Relaxed crystal structures

IrAl (Pm-3m), relaxed in PBE:
{"group": "Pm-3m", "cell": {"a": 3.016}, "sites": [["Al", "1a", 0, 0, 0], ["Ir", "1b", 0.5, 0.5, 0.5]]}

OsSi (Pm-3m), relaxed in PBE:
{"group": "Pm-3m", "cell": {"a": 2.958}, "sites": [["Si", "1a", 0, 0, 0], ["Os", "1b", 0.5, 0.5, 0.5]]}

VOs (Pm-3m), relaxed in PBE:
{"group": "Pm-3m", "cell": {"a": 3.019}, "sites": [["V", "1a", 0, 0, 0], ["Os", "1b", 0.5, 0.5, 0.5]]}

VRu (Pm-3m), relaxed in PBE:
{"group": "Pm-3m", "cell": {"a": 3.008}, "sites": [["V", "1a", 0, 0, 0], ["Ru", "1b", 0.5, 0.5, 0.5]]}

VRe (Pm-3m), relaxed in PBE:
{"group": "Pm-3m", "cell": {"a": 3.036}, "sites": [["V", "1a", 0, 0, 0], ["Re", "1b", 0.5, 0.5, 0.5]]}

RuSi (Pm-3m), relaxed in PBE:
{"group": "Pm-3m", "cell": {"a": 2.936}, "sites": [["Si", "1a", 0, 0, 0], ["Ru", "1b", 0.5, 0.5, 0.5]]}

WMn (Pm-3m), relaxed in PBE:
{"group": "Pm-3m", "cell": {"a": 3.004}, "sites": [["Mn", "1a", 0, 0, 0], ["W", "1b", 0.5, 0.5, 0.5]]}

WCr (Pm-3m), relaxed in PBE:
{"group": "Pm-3m", "cell": {"a": 3.026}, "sites": [["Cr", "1a", 0, 0, 0], ["W", "1b", 0.5, 0.5, 0.5]]}

OsAl (Pm-3m), relaxed in PBE:
{"group": "Pm-3m", "cell": {"a": 3.018}, "sites": [["Al", "1a", 0, 0, 0], ["Os", "1b", 0.5, 0.5, 0.5]]}

ReSi (Pm-3m), relaxed in PBE:
{"group": "Pm-3m", "cell": {"a": 2.988}, "sites": [["Si", "1a", 0, 0, 0], ["Re", "1b", 0.5, 0.5, 0.5]]}

TaBe (Pm-3m), relaxed in PBE:
{"group": "Pm-3m", "cell": {"a": 2.993}, "sites": [["Be", "1a", 0, 0, 0], ["Ta", "1b", 0.5, 0.5, 0.5]]}

HfBe (Pm-3m), relaxed in PBE:
{"group": "Pm-3m", "cell": {"a": 3.122}, "sites": [["Be", "1a", 0, 0, 0], ["Hf", "1b", 0.5, 0.5, 0.5]]}
